Relaxed structures: Sn(100) on CaMoO4(001) (scheelite structure)

The metal film is strained to fit the substrate, and the learned potential PET-MAD placed it. DFT then relaxed the substrate's upper half and the film's two nearest planes, with the rest of the film rigid.

The strained film alone (48 Sn atoms), relaxed in r2SCAN+rVV10:
48
Lattice="-10.404 0 0 -5.202 -10.404 0 0 0 33.2084" pbc="T T F"
Sn -6.165 -7.741 18.584
Sn -10.952 -7.329 18.599
Sn -11.364 -4.272 18.625
Sn -5.733 -3.87 18.616
Sn -6.154 -0.807 18.642
Sn -0.535 -0.4 18.638
Sn -8.769 -9.458 18.789
Sn -13.545 -9.081 18.794
Sn -3.566 -6.004 18.797
Sn -8.349 -5.612 18.789
Sn -8.759 -2.524 18.776
Sn -3.139 -2.134 18.774
Sn -6.162 -7.708 21.569
Sn -10.938 -7.345 21.581
Sn -11.366 -4.237 21.604
Sn -5.734 -3.88 21.593
Sn -6.163 -0.768 21.614
Sn -0.536 -0.414 21.613
Sn -8.752 -9.45 21.731
Sn -13.548 -9.072 21.733
Sn -3.554 -5.981 21.741
Sn -8.344 -5.602 21.737
Sn -8.753 -2.523 21.725
Sn -3.143 -2.143 21.725
Sn -8.215 -9.483 24.677
Sn -14.068 -9.05 24.677
Sn -10.816 -7.749 24.677
Sn -6.265 -7.316 24.677
Sn -3.013 -6.015 24.677
Sn -8.866 -5.582 24.677
Sn -5.614 -4.281 24.677
Sn -11.467 -3.848 24.677
Sn -8.215 -2.547 24.677
Sn -3.664 -2.113 24.677
Sn -0.412 -0.813 24.677
Sn -6.265 -0.38 24.677
Sn -13.417 -9.483 27.611
Sn -8.866 -9.05 27.611
Sn -5.614 -7.749 27.611
Sn -11.467 -7.316 27.611
Sn -8.215 -6.015 27.611
Sn -3.664 -5.582 27.611
Sn -10.816 -4.281 27.611
Sn -6.265 -3.848 27.611
Sn -3.013 -2.547 27.611
Sn -8.866 -2.114 27.611
Sn -5.614 -0.813 27.611
Sn -1.063 -0.38 27.611

The substrate's slab alone (16 Ca, 16 Mo and 64 O atoms), relaxed in r2SCAN+rVV10:
96
Lattice="-10.404 0 0 -5.202 -10.404 0 0 0 33.2084" pbc="T T F"
O -11.268 -8.961 5.5
O -6.066 -8.961 5.5
O -9.537 -6.645 5.501
O -4.335 -6.645 5.501
O -11.268 -3.759 5.5
O -6.066 -3.759 5.5
O -9.537 -1.443 5.501
O -4.335 -1.443 5.501
Mo -10.402 -7.803 6.484
Mo -5.2 -7.803 6.484
Ca -13.004 -5.202 6.517
Ca -7.801 -5.202 6.517
Mo -10.402 -2.601 6.484
Mo -5.2 -2.601 6.484
Ca -7.801 0 6.517
Ca -2.599 0 6.517
O -14.313 -8.691 7.385
O -9.111 -8.691 7.385
O -11.694 -6.915 7.385
O -6.492 -6.915 7.385
O -9.111 -3.49 7.385
O -3.909 -3.49 7.385
O -6.492 -1.713 7.385
O -1.29 -1.713 7.385
O -11.654 -9.564 8.303
O -6.452 -9.564 8.303
O -9.152 -6.043 8.304
O -3.95 -6.043 8.304
O -11.654 -4.362 8.303
O -6.452 -4.362 8.303
O -9.152 -0.841 8.304
O -3.95 -0.841 8.304
Ca -13.004 -7.803 9.239
Ca -7.802 -7.803 9.239
Ca -7.802 -2.601 9.239
Ca -2.6 -2.601 9.239
Mo -10.403 -5.202 9.254
Mo -5.201 -5.202 9.254
Mo -10.403 0 9.254
Mo -5.201 0 9.254
O -14.812 -9.142 10.218
O -9.61 -9.142 10.218
O -11.198 -6.464 10.218
O -5.996 -6.464 10.218
O -9.61 -3.94 10.218
O -4.408 -3.94 10.218
O -5.996 -1.262 10.218
O -0.794 -1.262 10.218
O -12.204 -9.164 11.126
O -7.002 -9.164 11.126
O -8.605 -6.442 11.125
O -3.403 -6.442 11.125
O -12.204 -3.962 11.126
O -7.002 -3.962 11.126
O -8.605 -1.24 11.125
O -3.403 -1.24 11.125
Ca -10.403 -7.803 12.098
Ca -5.201 -7.803 12.098
Mo -7.803 -5.202 12.104
Mo -2.601 -5.202 12.104
Ca -10.403 -2.601 12.098
Ca -5.201 -2.601 12.098
Mo -7.803 0 12.104
Mo -2.6 0 12.104
O -14.257 -9.55 13.045
O -9.055 -9.55 13.045
O -11.752 -6.057 13.044
O -6.55 -6.057 13.044
O -9.055 -4.348 13.045
O -3.853 -4.348 13.045
O -6.55 -0.855 13.044
O -1.348 -0.855 13.044
O -11.717 -8.701 13.953
O -6.515 -8.701 13.953
O -9.088 -6.905 13.951
O -3.886 -6.905 13.951
O -11.717 -3.499 13.953
O -6.515 -3.499 13.953
O -9.088 -1.704 13.951
O -3.886 -1.703 13.951
Ca -10.403 -5.202 14.825
Ca -5.201 -5.202 14.825
Ca -5.201 0 14.825
Ca 0.001 0 14.825
Mo -13.004 -7.803 14.851
Mo -7.802 -7.803 14.851
Mo -7.802 -2.601 14.851
Mo -2.6 -2.601 14.851
O -13.875 -8.953 15.838
O -8.673 -8.953 15.838
O -12.134 -6.651 15.838
O -6.932 -6.651 15.838
O -8.673 -3.751 15.838
O -3.471 -3.751 15.838
O -6.932 -1.449 15.838
O -1.73 -1.449 15.838

The strained film alone (48 Sn atoms), relaxed in r2SCAN+rVV10:
48
Lattice="-10.404 0 0 -5.202 -10.404 0 0 0 33.2084" pbc="T T F"
Sn -8.232 -9.392 18.058
Sn -13.642 -9.162 18.057
Sn -10.833 -7.658 18.058
Sn -5.839 -7.428 18.057
Sn -3.029 -5.924 18.058
Sn -8.44 -5.694 18.057
Sn -5.631 -4.19 18.058
Sn -11.041 -3.96 18.057
Sn -8.231 -2.456 18.058
Sn -3.238 -2.226 18.057
Sn -0.429 -0.722 18.058
Sn -5.839 -0.492 18.057
Sn -13.421 -9.397 21.002
Sn -8.45 -9.149 21.005
Sn -5.618 -7.663 21.002
Sn -11.051 -7.415 21.005
Sn -8.22 -5.929 21.002
Sn -3.248 -5.681 21.005
Sn -10.82 -4.195 21.002
Sn -5.849 -3.947 21.005
Sn -3.018 -2.461 21.002
Sn -8.45 -2.213 21.005
Sn -5.618 -0.727 21.002
Sn -0.647 -0.479 21.005
Sn -8.007 -9.496 23.994
Sn -13.86 -9.063 23.994
Sn -10.608 -7.762 23.994
Sn -6.057 -7.329 23.994
Sn -13.209 -6.028 23.994
Sn -8.658 -5.595 23.994
Sn -5.406 -4.294 23.994
Sn -11.259 -3.861 23.994
Sn -8.007 -2.56 23.994
Sn -3.456 -2.127 23.994
Sn -10.608 -0.826 23.994
Sn -6.057 -0.393 23.994
Sn -13.209 -9.496 26.927
Sn -8.658 -9.063 26.927
Sn -5.406 -7.762 26.927
Sn -11.259 -7.329 26.927
Sn -8.007 -6.028 26.927
Sn -3.456 -5.595 26.927
Sn -10.608 -4.294 26.927
Sn -6.057 -3.861 26.927
Sn -2.805 -2.56 26.927
Sn -8.658 -2.127 26.927
Sn -5.406 -0.826 26.927
Sn -0.855 -0.393 26.927
